Relaxed point defects in Sc2O3 (C2/m)

Each is one defect in a periodic cell, named by the atoms that it adds and removes. Nearby atoms may have rearranged, and its site needn't be the most stable one. Unless it was free, the lattice is the bulk crystal's, which may come from another functional.

Sn in place of one Sc atom (O45Sc29Sn, charge -1), loosely relaxed in r2SCAN:
75
Lattice="5.1518 1.5961 7.8576 1.4704 6.3842 -7.8585 -6.6222 7.9803 0.0008" pbc="T T T"
O 1.469 6.384 -7.853
Sc -2.75 11.147 -6.78
Sc 0.821 7.974 -6.434
O -3.846 12.581 -5.801
O 0.279 6.39 -5.304
O 0.541 9.542 -5.16
O -1.939 8.007 -4.86
O -1.769 11.157 -4.896
Sc -4.057 11.189 -4.069
Sc -1.145 6.387 -3.834
Sn 2.534 6.385 -3.85
Sc -1.055 9.564 -3.811
Sc -1.03 12.752 -3.795
O -3.351 9.598 -2.97
O 3.471 8.083 -2.903
O -3.135 12.653 -2.917
O 0.964 3.258 -2.693
O 0.969 9.513 -2.671
O 0.789 6.401 -2.605
O -1.297 4.776 -2.206
O -1.304 8.013 -2.19
O -1.202 11.092 -2.199
O -1.233 14.373 -2.199
Sc -5.877 9.61 -1.48
Sc 0.724 11.147 -1.47
Sc 0.619 4.785 -1.38
Sc 0.607 7.994 -1.346
Sc -2.352 6.391 -1.081
Sc -2.363 9.577 -1.101
Sc 4.343 7.994 -1.023
Sc -2.258 12.755 -1.031
O 2.364 4.803 -0.314
O -4.252 6.398 -0.285
O 2.363 7.969 -0.291
O -4.259 9.562 -0.277
O 2.368 11.168 -0.288
O -0.078 12.748 -0.071
O -0.035 3.209 -0.04
O 0.045 9.578 0.041
O -0.013 6.382 0.054
O -2.32 4.796 0.26
O 4.273 6.373 0.295
O -2.344 7.987 0.256
O 4.269 9.597 0.29
O -2.328 11.146 0.275
Sc 2.378 3.221 1.067
Sc 2.316 6.383 1.059
Sc -4.271 7.982 1.146
Sc 2.311 9.567 1.061
Sc 5.959 6.393 1.44
Sc -0.653 11.193 1.426
Sc -0.691 4.764 1.471
Sc -0.79 7.98 1.558
O 1.308 1.771 2.067
O 1.266 4.767 2.178
O 1.223 7.979 2.186
O 1.281 11.205 2.178
O -0.863 6.324 2.734
O -0.867 9.648 2.716
O -0.944 12.783 2.68
O -3.013 7.981 2.863
O 3.338 3.206 2.982
O 3.22 6.36 2.991
Sc 1.11 3.176 3.802
Sc 1.1 6.373 3.808
Sc 1.091 9.59 3.801
Sc 4.08 4.797 4.04
Sc -2.498 9.597 4.066
O 1.836 4.771 4.888
O 1.84 7.985 4.882
O -0.523 6.383 5.188
O -0.53 9.574 5.185
O 3.956 3.241 5.677
Sc -0.766 7.979 6.424
Sc 2.835 4.784 6.773

Sn in place of one Sc atom (O45Sc29Sn, atomic moments summing to 0.9 μB), loosely relaxed in r2SCAN:
75
Lattice="5.1518 1.5961 7.8576 1.4704 6.3842 -7.8585 -6.6222 7.9803 0.0008" pbc="T T T"
Sc -2.789 11.159 -6.787
Sc 0.788 7.981 -6.43
O -3.874 12.671 -5.734
O 0.397 6.383 -5.244
O 0.53 9.563 -5.172
O -1.901 7.989 -4.881
O -1.82 11.16 -4.896
Sc -4.075 11.16 -4.063
Sn 2.591 6.382 -3.933
Sc -1.125 6.378 -3.835
Sc -1.082 9.566 -3.821
Sc -1.048 12.747 -3.811
O 3.394 8.024 -2.953
O -3.318 9.578 -2.983
O -3.219 12.719 -2.957
O 0.948 3.219 -2.694
O 0.889 6.387 -2.659
O 0.948 9.546 -2.687
O -1.276 4.782 -2.207
O -1.279 7.983 -2.197
O -1.239 11.137 -2.204
O -1.253 14.365 -2.202
Sc -5.921 9.591 -1.464
Sc 0.697 11.158 -1.46
Sc 0.648 4.774 -1.41
Sc 0.647 7.992 -1.406
Sc -2.347 6.382 -1.084
Sc -2.35 9.568 -1.093
Sc 4.32 7.982 -1.047
Sc -2.289 12.756 -1.045
O 2.36 4.791 -0.301
O -4.271 6.383 -0.291
O 2.359 7.97 -0.293
O -4.27 9.567 -0.289
O 2.352 11.167 -0.285
O -0.021 3.203 -0.027
O -0.008 6.381 0.013
O 6.61 7.98 -0.011
O 0.014 9.566 0.008
O -0.056 12.752 -0.047
O -2.345 4.788 0.262
O 4.266 6.377 0.283
O -2.36 7.976 0.273
O 4.264 9.585 0.274
O -2.346 11.15 0.271
Sc 2.351 3.201 1.063
Sc 2.324 6.377 1.059
Sc -4.293 7.977 1.078
Sc 2.325 9.567 1.061
Sc 5.938 6.378 1.437
Sc -0.681 11.173 1.433
Sc -0.7 4.779 1.453
Sc -0.707 7.976 1.461
O 1.275 1.685 2.126
O 1.25 4.775 2.185
O 1.248 7.974 2.183
O 1.258 11.182 2.185
O -0.917 6.37 2.692
O -0.916 9.587 2.685
O -0.942 12.764 2.681
O -3.258 7.978 2.95
O 3.315 3.197 2.967
O 3.251 6.366 2.974
Sc 1.076 3.202 3.798
Sc 1.085 6.379 3.807
Sc 1.083 9.573 3.804
Sc 4.068 4.79 4.031
Sc -2.517 9.593 4.048
O 1.842 4.779 4.879
O 1.842 7.977 4.877
O -0.536 6.378 5.17
O -0.539 9.577 5.168
O 3.912 3.207 5.66
Sc -0.784 7.977 6.407
Sc 2.815 4.786 6.769

Ca in place of one Sc atom (CaO45Sc29, charge +1), loosely relaxed in r2SCAN:
75
Lattice="5.1518 1.5961 7.8576 1.4704 6.3842 -7.8585 -6.6222 7.9803 0.0008" pbc="T T T"
Sc -2.747 11.136 -6.789
Sc 0.83 8.021 -6.422
O -3.707 12.742 -5.576
O -2.413 13.494 -5.331
O 0.478 6.396 -5.25
O 0.576 9.567 -5.152
O -1.87 7.962 -4.866
O -1.839 11.02 -4.866
Ca 2.482 6.421 -3.973
Sc -4.028 11.107 -3.964
Sc -1.065 6.383 -3.814
Sc -1.031 9.5 -3.8
Sc -1.104 12.6 -3.753
O 3.484 8.128 -2.977
O -3.316 9.529 -2.933
O -3.205 12.608 -2.894
O 0.929 3.26 -2.699
O 0.987 9.542 -2.659
O 0.776 6.405 -2.613
O -1.246 14.368 -2.37
O -1.287 4.796 -2.189
O -1.292 7.999 -2.171
O -1.192 11.12 -2.205
Sc -5.901 9.66 -1.488
Sc 0.647 4.817 -1.392
Sc 0.635 7.988 -1.4
Sc 0.723 11.141 -1.421
Sc -2.352 6.401 -1.073
Sc 4.238 8.029 -1.082
Sc -2.294 9.604 -1.068
Sc -2.331 12.768 -1.065
O -4.246 9.714 -0.357
O 2.353 4.835 -0.261
O -4.295 6.341 -0.322
O 2.34 7.999 -0.274
O 2.381 11.162 -0.247
O -0.041 3.221 -0.018
O -0.022 6.399 0.048
O -6.504 7.981 0.011
O -0.035 9.592 0.01
O -0.006 12.812 -0.021
O 4.291 6.428 0.232
O -2.343 4.805 0.28
O -2.418 8.019 0.284
O 4.299 9.571 0.279
O -2.326 11.216 0.275
Sc -4.451 8.075 0.794
Sc 2.381 3.248 1.097
Sc 2.319 6.41 1.082
Sc 2.356 9.573 1.108
Sc 5.899 6.421 1.38
Sc -0.699 7.982 1.42
Sc -0.71 4.814 1.486
Sc -0.71 11.179 1.491
O 1.358 1.665 2.115
O 1.241 4.832 2.216
O 1.232 7.985 2.207
O 1.231 11.12 2.21
O -1.053 6.431 2.684
O -1.078 9.528 2.673
O -0.83 12.856 2.67
O 3.31 6.403 2.947
O 3.384 3.28 2.965
Sc 1.115 3.232 3.829
Sc 1.089 6.386 3.83
Sc 1.097 9.556 3.824
Sc 4.11 4.87 4.03
Sc -2.497 9.743 4.174
O 1.881 4.81 4.896
O 1.829 7.974 4.899
O -0.528 6.324 5.157
O -0.545 9.62 5.162
O 3.95 3.241 5.669
Sc -0.786 7.94 6.337
Sc 2.853 4.806 6.79

Ca in place of one Sc atom (CaO45Sc29, atomic moments summing to 0.9 μB), loosely relaxed in r2SCAN:
75
Lattice="5.1518 1.5961 7.8576 1.4704 6.3842 -7.8585 -6.6222 7.9803 0.0008" pbc="T T T"
O 1.463 6.391 -7.848
Sc -2.786 11.179 -6.771
Sc 0.784 7.967 -6.43
O -3.892 12.794 -5.66
O 0.52 6.386 -5.173
O 0.54 9.542 -5.178
O -1.875 7.987 -4.9
O -1.869 11.176 -4.872
Sc -4.075 11.196 -4.054
Sc 2.523 6.382 -4.041
Sc -1.096 6.399 -3.825
Sc -1.068 9.584 -3.829
Sc -1.053 12.76 -3.816
O 3.334 7.961 -2.994
O -3.318 9.604 -2.984
O -3.301 12.783 -2.978
O 0.92 3.193 -2.706
O 0.931 6.405 -2.689
O 0.942 9.572 -2.683
O -1.262 4.789 -2.216
O -1.264 7.995 -2.229
O -1.25 11.176 -2.206
O -1.273 14.366 -2.206
Sc 0.692 4.799 -1.456
Sc 0.644 7.988 -1.414
Sc -5.948 9.592 -1.45
Sc 0.7 11.168 -1.435
Sc -2.38 6.376 -1.113
Sc 4.265 7.978 -1.086
Sc -2.387 9.598 -1.117
Sc -2.322 12.766 -1.07
O 2.366 4.757 -0.298
O -4.299 6.352 -0.275
O 2.337 7.979 -0.287
O -4.307 9.618 -0.281
O 2.38 11.206 -0.29
O -0.05 3.18 -0.029
O 0.05 6.318 -0.019
O 0.072 9.642 0.004
O -0.049 12.782 -0.009
O -2.463 7.99 0.112
O -2.336 4.814 0.283
O 4.253 6.39 0.271
O 4.256 9.566 0.274
O -2.342 11.155 0.282
Sc 2.312 6.365 1.039
Sc -4.3 7.984 1.043
Sc 2.31 9.601 1.038
Sc 2.363 3.19 1.087
Sc -0.657 4.761 1.435
Sc 5.927 6.397 1.434
Sc -0.666 11.197 1.439
Ca -0.849 7.975 1.519
O 1.267 1.574 2.196
O 1.296 4.759 2.172
O 1.329 7.98 2.239
O 1.285 11.209 2.175
O -0.945 12.805 2.677
O -0.871 6.192 2.817
O -0.877 9.76 2.818
O -3.18 7.979 2.888
O 3.287 3.194 2.986
O 3.282 6.395 2.955
Sc 1.084 3.172 3.816
Sc 1.065 6.346 3.838
Sc 1.058 9.616 3.832
Sc 4.069 4.791 4.038
Sc -2.529 9.581 4.046
O 1.864 4.768 4.886
O 1.856 7.982 4.853
O -0.51 6.407 5.229
O -0.513 9.564 5.235
O 3.883 3.185 5.657
Sc -0.812 7.981 6.444
Sc 2.843 4.792 6.799

Ca in place of one Sc atom (CaO90Sc59, charge -1), relaxed in r2SCAN:
150
Lattice="-5.1518 7.9803 -7.8576 -5.1518 -7.9803 -7.8576 -13.2444 0 0.0017" pbc="T T T"
O -19.264 0 -15.457
Sc -21.193 0 -14.63
Sc -17.643 0 -14.23
O -9.022 -1.668 -13.574
O -9.022 1.667 -13.575
O -15.677 0 -13.525
O -11.349 0.001 -13.095
O -17.83 -1.62 -13.017
O -17.829 1.621 -13.017
O -20.137 0 -12.793
O -13.669 -1.612 -12.726
O -13.669 1.612 -12.725
Sc -9.199 -3.202 -11.886
Sc -15.842 -1.603 -11.899
Ca -9.237 0 -11.879
Sc -15.842 1.604 -11.899
Sc -9.199 3.203 -11.887
Sc -12.859 -3.199 -11.681
Sc -19.477 -1.608 -11.672
Sc -12.872 -0.001 -11.676
Sc -19.477 1.607 -11.672
Sc -12.858 3.199 -11.682
O -8.435 -4.811 -10.832
O -15.088 -3.208 -10.827
O -8.362 -1.742 -10.778
O -15.077 0 -10.827
O -8.361 1.742 -10.779
O -15.087 3.208 -10.828
O -8.435 4.811 -10.832
O -17.437 -4.812 -10.545
O -10.845 -3.193 -10.548
O -17.457 -1.597 -10.537
O -10.991 -0.001 -10.499
O -17.457 1.595 -10.537
O -10.845 3.192 -10.549
O -17.437 4.811 -10.545
O -13.03 -4.789 -10.06
O -19.657 0 -10.064
O -13.029 4.79 -10.059
O -19.61 -3.247 -10.044
O -13.07 -1.629 -10.039
O -13.07 1.63 -10.04
O -19.609 3.248 -10.045
Sc -17.701 -6.392 -9.295
Sc -11.087 -4.788 -9.307
Sc -17.691 -3.206 -9.311
Sc -11.116 -1.6 -9.296
Sc -17.716 0 -9.305
Sc -11.116 1.6 -9.297
Sc -17.69 3.205 -9.312
Sc -11.087 4.787 -9.308
Sc -17.701 6.39 -9.294
Sc -14.101 -6.384 -8.938
Sc -7.477 -4.79 -8.937
Sc -14.114 -3.195 -8.932
Sc -7.474 -1.611 -8.934
Sc -14.119 0 -8.929
Sc -7.474 1.612 -8.935
Sc -14.114 3.195 -8.932
Sc -7.477 4.789 -8.937
Sc -14.101 6.384 -8.938
O -16.024 -6.39 -8.15
O -9.421 -4.786 -8.141
O -16.036 -3.188 -8.13
O -9.428 -1.591 -8.14
O -16.047 0 -8.131
O -9.428 1.592 -8.141
O -16.036 3.188 -8.13
O -9.421 4.786 -8.141
O -16.024 6.39 -8.15
O -11.773 -6.384 -7.854
O -18.394 -4.782 -7.87
O -11.78 -3.194 -7.856
O -18.396 -1.595 -7.859
O -18.395 1.596 -7.859
O -11.779 3.193 -7.857
O -18.394 4.781 -7.87
O -11.773 6.384 -7.854
O -11.788 0.001 -7.835
O -7.504 -6.378 -7.584
O -14.117 -4.793 -7.586
O -7.504 -3.197 -7.578
O -14.127 -1.593 -7.573
O -7.503 0 -7.585
O -14.127 1.594 -7.573
O -7.504 3.197 -7.578
O -14.117 4.793 -7.585
O -7.504 6.378 -7.584
Sc -9.44 -6.38 -6.783
Sc -16.053 -4.791 -6.78
Sc -9.438 -3.188 -6.793
Sc -16.058 -1.599 -6.779
Sc -9.432 0.001 -6.794
Sc -16.058 1.599 -6.779
Sc -9.438 3.188 -6.793
Sc -16.053 4.791 -6.781
Sc -9.44 6.38 -6.783
Sc -5.824 -6.384 -6.418
Sc -12.457 -4.779 -6.411
Sc -5.828 -3.194 -6.418
Sc -12.459 -1.587 -6.408
Sc -5.84 0.001 -6.42
Sc -12.46 1.589 -6.407
Sc -5.828 3.196 -6.418
Sc -12.456 4.78 -6.411
Sc -5.824 6.385 -6.417
O -10.51 -4.771 -5.673
O -3.888 -3.178 -5.665
O -10.512 -1.59 -5.666
O -3.893 0 -5.662
O -10.513 1.589 -5.665
O -3.889 3.178 -5.663
O -10.51 4.771 -5.673
O -6.103 -4.786 -5.182
O -12.697 -3.181 -5.168
O -6.088 -1.595 -5.176
O -12.705 0.001 -5.16
O -6.088 1.597 -5.175
O -12.697 3.183 -5.168
O -6.104 4.787 -5.181
O -15.066 -4.766 -4.895
O -8.481 -3.185 -4.889
O -15.093 -1.588 -4.885
O -8.471 0 -4.894
O -15.093 1.588 -4.885
O -8.482 3.185 -4.888
O -15.067 4.766 -4.894
Sc -10.685 -3.181 -4.046
Sc -4.067 -1.594 -4.039
Sc -10.68 0 -4.042
Sc -4.067 1.594 -4.039
Sc -10.685 3.182 -4.045
Sc -14.309 -3.185 -3.817
Sc -7.7 -1.594 -3.823
Sc -14.322 0 -3.811
Sc -7.7 1.594 -3.824
Sc -14.309 3.185 -3.816
O -9.896 -1.589 -2.984
O -3.291 0 -2.97
O -9.897 1.589 -2.984
O -5.682 -1.593 -2.684
O -12.291 -0.001 -2.683
O -5.682 1.592 -2.684
O -14.492 -1.584 -2.194
O -7.869 0 -2.205
O -14.492 1.584 -2.194
Sc -5.94 -0.001 -1.43
Sc -2.334 0 -1.067
O -4.266 0 -0.272
O -13.23 -0.001 0

Cu in place of one Sc atom (CuO45Sc29, atomic moments summing to 1.9 μB), loosely relaxed in r2SCAN:
75
Lattice="5.1518 1.5961 7.8576 1.4704 6.3842 -7.8585 -6.6222 7.9803 0.0008" pbc="T T T"
Sc -2.833 11.178 -6.792
Sc 0.778 7.993 -6.412
O -3.895 12.76 -5.666
O 0.529 6.382 -5.177
O 0.524 9.596 -5.175
O -1.871 7.965 -4.887
O -1.836 11.183 -4.897
Sc 2.547 6.386 -4.032
Sc -4.071 11.167 -4.039
Sc -1.083 6.379 -3.811
Sc -1.096 9.577 -3.816
Sc -1.081 12.79 -3.831
O 3.332 7.989 -2.971
O -3.284 9.574 -2.975
O -3.301 12.76 -2.966
O 0.939 3.189 -2.689
O 0.93 6.39 -2.677
O 0.924 9.567 -2.682
O -1.259 4.785 -2.193
O -1.27 7.975 -2.178
O -1.258 11.165 -2.19
O -1.25 14.361 -2.196
Sc 0.687 4.778 -1.453
Sc 0.688 11.184 -1.462
Sc 0.67 7.977 -1.417
Sc -5.945 9.577 -1.433
Sc 4.303 7.982 -1.066
Sc -2.333 12.764 -1.077
Sc -2.308 6.399 -1.039
Sc -2.314 9.559 -1.043
O 2.35 4.785 -0.28
O -4.249 6.422 -0.27
O 2.355 7.978 -0.275
O -4.25 9.535 -0.274
O 2.343 11.176 -0.28
O 0.035 3.188 0.003
O -0.004 6.386 -0.002
O 6.57 7.977 -0.036
O 0.011 9.563 0.011
O 0.019 12.774 -0.005
O -2.358 4.784 0.273
O 4.266 6.373 0.277
O 4.263 9.59 0.273
O -2.357 11.17 0.275
O -2.26 7.98 0.379
Sc 2.312 3.185 1.061
Sc 2.333 6.379 1.064
Sc -4.224 7.981 1.117
Sc 2.327 9.58 1.064
Sc 5.939 6.37 1.441
Cu -0.578 7.976 1.379
Sc -0.709 4.839 1.459
Sc -0.697 11.113 1.45
O 1.25 1.6 2.193
O 1.241 4.798 2.195
O 1.216 7.98 2.175
O 1.248 11.167 2.201
O -0.932 6.488 2.645
O -0.933 9.466 2.643
O -0.951 12.741 2.675
O 3.303 3.185 2.958
O 3.272 6.396 2.97
O -3.394 7.98 3.025
Sc 1.067 3.194 3.824
Sc 1.071 6.404 3.808
Sc 1.074 9.564 3.815
Sc 4.064 4.785 4.028
Sc -2.559 9.563 4.027
O 1.834 4.794 4.882
O 1.847 7.982 4.892
O -0.549 6.384 5.149
O -0.551 9.595 5.149
O 3.891 3.21 5.653
Sc -0.776 7.992 6.409
Sc 2.803 4.793 6.771

Cu in place of one Sc atom (CuO45Sc29, charge +2), relaxed in r2SCAN:
75
Lattice="5.1518 1.5961 7.8576 1.4704 6.3842 -7.8585 -6.6222 7.9803 0.0008" pbc="T T T"
Sc -2.828 11.188 -6.794
Sc 0.79 7.976 -6.398
O -3.883 12.75 -5.656
O 0.543 6.371 -5.157
O 0.521 9.574 -5.151
O -1.905 7.943 -4.872
O -1.787 11.19 -4.905
Sc 2.542 6.381 -4.008
Sc -4.066 11.161 -4.036
Sc -1.062 6.381 -3.797
Sc -1.097 9.575 -3.794
Sc -1.13 12.807 -3.82
O 3.334 7.992 -2.956
O -3.258 9.583 -2.967
O -3.273 12.747 -2.963
O 0.946 3.181 -2.689
O 0.922 9.576 -2.656
O 0.936 6.373 -2.639
O -1.253 4.803 -2.176
O -1.26 7.971 -2.152
O -1.239 11.146 -2.155
O -1.245 14.365 -2.183
Sc 0.698 4.723 -1.461
Sc 0.723 11.245 -1.513
Sc 0.708 7.975 -1.428
Sc -5.944 9.567 -1.424
Sc -2.324 12.761 -1.057
Sc -2.308 6.395 -1.042
Sc 4.307 7.98 -1.04
Sc -2.305 9.573 -1.039
O 2.34 4.786 -0.268
O -4.236 6.449 -0.273
O -4.231 9.508 -0.268
O 2.33 11.169 -0.274
O 2.367 7.978 -0.244
O 0.039 3.199 0.017
O 6.588 7.975 -0.039
O 0.04 12.767 -0.021
O -0.016 6.498 0.099
O -0.014 9.444 0.118
O -2.352 4.788 0.272
O 4.276 6.365 0.295
O 4.276 9.597 0.292
O -2.35 11.168 0.288
O -2.221 7.981 0.449
Sc 2.315 3.174 1.073
Sc 2.351 6.357 1.062
Sc -4.25 7.979 1.15
Sc 2.352 9.597 1.065
Sc 5.959 6.375 1.435
Cu -0.548 7.979 1.356
Sc -0.731 4.801 1.491
Sc -0.71 11.146 1.474
O 1.258 1.602 2.206
O 1.222 4.786 2.219
O 1.176 7.979 2.176
O 1.239 11.175 2.215
O -0.929 6.576 2.597
O -0.912 9.38 2.619
O -0.954 12.755 2.686
O 3.344 3.177 2.954
O 3.236 6.417 2.988
O -3.417 7.986 3.043
Sc 1.056 3.192 3.838
Sc 1.117 6.393 3.82
Sc 1.122 9.581 3.843
Sc 4.058 4.781 4.04
Sc -2.607 9.559 4.059
O 1.831 4.793 4.9
O 1.838 7.982 4.91
O -0.57 6.397 5.082
O -0.573 9.622 5.089
O 3.892 3.215 5.664
Sc -0.762 8.017 6.383
Sc 2.809 4.786 6.783

Cu in place of one Sc atom (CuO45Sc29, charge -1, atomic moments summing to 1 μB), relaxed in r2SCAN:
75
Lattice="5.1518 1.5961 7.8576 1.4704 6.3842 -7.8585 -6.6222 7.9803 0.0008" pbc="T T T"
Sc -2.835 11.18 -6.799
Sc 0.77 7.983 -6.431
O -3.904 12.78 -5.669
O 0.509 6.38 -5.19
O 0.509 9.582 -5.202
O -1.884 7.97 -4.895
O -1.887 11.185 -4.89
Sc 2.535 6.393 -4.038
Sc -4.072 11.164 -4.044
Sc -1.112 6.378 -3.827
Sc -1.104 9.584 -3.838
Sc -1.039 12.772 -3.837
O 3.322 7.987 -2.97
O -3.285 9.578 -2.975
O -3.37 12.768 -2.946
O 0.924 3.159 -2.712
O 0.909 6.422 -2.705
O 0.91 9.553 -2.704
O -1.255 4.765 -2.222
O -1.289 7.985 -2.178
O -1.257 11.193 -2.216
O -1.261 14.356 -2.194
Sc 0.712 4.797 -1.495
Sc 0.699 11.166 -1.472
Sc 0.625 7.981 -1.385
Sc -5.937 9.575 -1.429
Sc 4.286 7.978 -1.076
Sc -2.346 12.766 -1.095
Sc -2.29 6.398 -1.034
Sc -2.298 9.565 -1.037
O 2.349 4.771 -0.285
O -4.233 6.432 -0.264
O 2.328 7.976 -0.272
O -4.238 9.53 -0.269
O 2.355 11.183 -0.288
O 0.002 6.279 -0.098
O 0.018 9.675 -0.077
O 0.025 3.155 -0.014
O 6.553 7.981 -0.032
O 0.035 12.8 0.002
O -2.362 4.777 0.266
O 4.244 6.374 0.267
O 4.243 9.582 0.264
O -2.356 11.181 0.272
O -2.237 7.984 0.388
Sc 2.318 3.181 1.061
Sc 2.305 6.371 1.06
Sc -4.199 7.98 1.124
Sc 2.302 9.583 1.062
Sc -0.681 4.828 1.416
Sc 5.924 6.376 1.429
Sc -0.685 11.12 1.439
Cu -0.636 7.985 1.469
O 1.245 1.586 2.189
O 1.254 4.778 2.175
O 1.167 7.981 2.183
O 1.259 11.177 2.182
O -0.934 6.338 2.704
O -0.937 9.615 2.726
O -0.957 12.764 2.661
O 3.27 3.186 2.963
O 3.265 6.39 2.952
O -3.369 7.977 3.03
Sc 1.059 3.183 3.814
Sc 1.043 6.399 3.799
Sc 1.047 9.568 3.818
Sc 4.063 4.781 4.015
Sc -2.535 9.577 4.033
O 1.815 4.784 4.88
O 1.868 7.975 4.878
O -0.527 6.417 5.18
O -0.525 9.571 5.202
O 3.891 3.196 5.648
Sc -0.786 7.987 6.442
Sc 2.81 4.788 6.761

Cu in place of one Sc atom (CuO45Sc29, charge +1, atomic moments summing to 0.9 μB), relaxed in r2SCAN:
75
Lattice="5.1518 1.5961 7.8576 1.4704 6.3842 -7.8585 -6.6222 7.9803 0.0008" pbc="T T T"
Sc -2.826 11.183 -6.794
Sc 0.774 7.996 -6.409
O -3.887 12.762 -5.669
O 0.518 6.378 -5.187
O 0.525 9.598 -5.17
O -1.898 7.958 -4.888
O -1.787 11.202 -4.912
Sc 2.545 6.395 -4.029
Sc -4.068 11.174 -4.031
Sc -1.087 6.381 -3.822
Sc -1.099 9.584 -3.81
Sc -1.112 12.825 -3.843
O 3.312 7.994 -2.955
O -3.253 9.592 -2.976
O -3.26 12.762 -2.983
O 0.948 3.181 -2.697
O 0.932 6.368 -2.691
O 0.904 9.556 -2.667
O -1.267 4.769 -2.215
O -1.269 7.962 -2.164
O -1.234 11.147 -2.162
O -1.245 14.381 -2.196
Sc 0.682 4.763 -1.45
Sc 0.735 11.237 -1.544
Sc 0.686 7.943 -1.432
Sc -5.942 9.588 -1.42
Sc 4.297 7.975 -1.058
Sc -2.313 12.753 -1.071
Sc -2.283 6.379 -1.05
Sc -2.293 9.558 -1.038
O 2.364 4.76 -0.294
O -4.223 6.439 -0.277
O 2.352 7.97 -0.257
O -4.224 9.506 -0.273
O 2.312 11.159 -0.276
O 0.047 3.18 0.016
O 0.009 6.328 -0.047
O 6.578 7.975 -0.036
O 0.03 12.772 -0.036
O -0.024 9.436 0.113
O -2.363 4.76 0.254
O 4.265 6.364 0.277
O 4.26 9.593 0.269
O -2.345 11.158 0.287
O -2.207 7.962 0.44
Sc 2.326 6.343 1.033
Sc 2.312 3.171 1.059
Sc -4.232 7.978 1.136
Sc 2.334 9.585 1.063
Sc -0.719 4.836 1.446
Sc 5.949 6.391 1.421
Cu -0.561 8.018 1.369
Sc -0.689 11.162 1.453
O 1.244 1.591 2.193
O 1.219 4.803 2.194
O 1.154 7.997 2.166
O 1.255 11.194 2.204
O -0.941 6.588 2.557
O -0.923 9.526 2.693
O -0.966 12.767 2.668
O 3.273 3.201 2.967
O 3.225 6.414 2.961
O -3.398 8.013 3.029
Sc 1.052 3.192 3.819
Sc 1.092 6.409 3.795
Sc 1.088 9.593 3.841
Sc 4.059 4.795 4.023
Sc -2.585 9.592 4.052
O 1.773 4.8 4.9
O 1.849 7.982 4.885
O -0.579 6.416 5.078
O -0.543 9.618 5.153
O 3.887 3.22 5.65
Sc -0.769 8.021 6.404
Sc 2.781 4.78 6.755
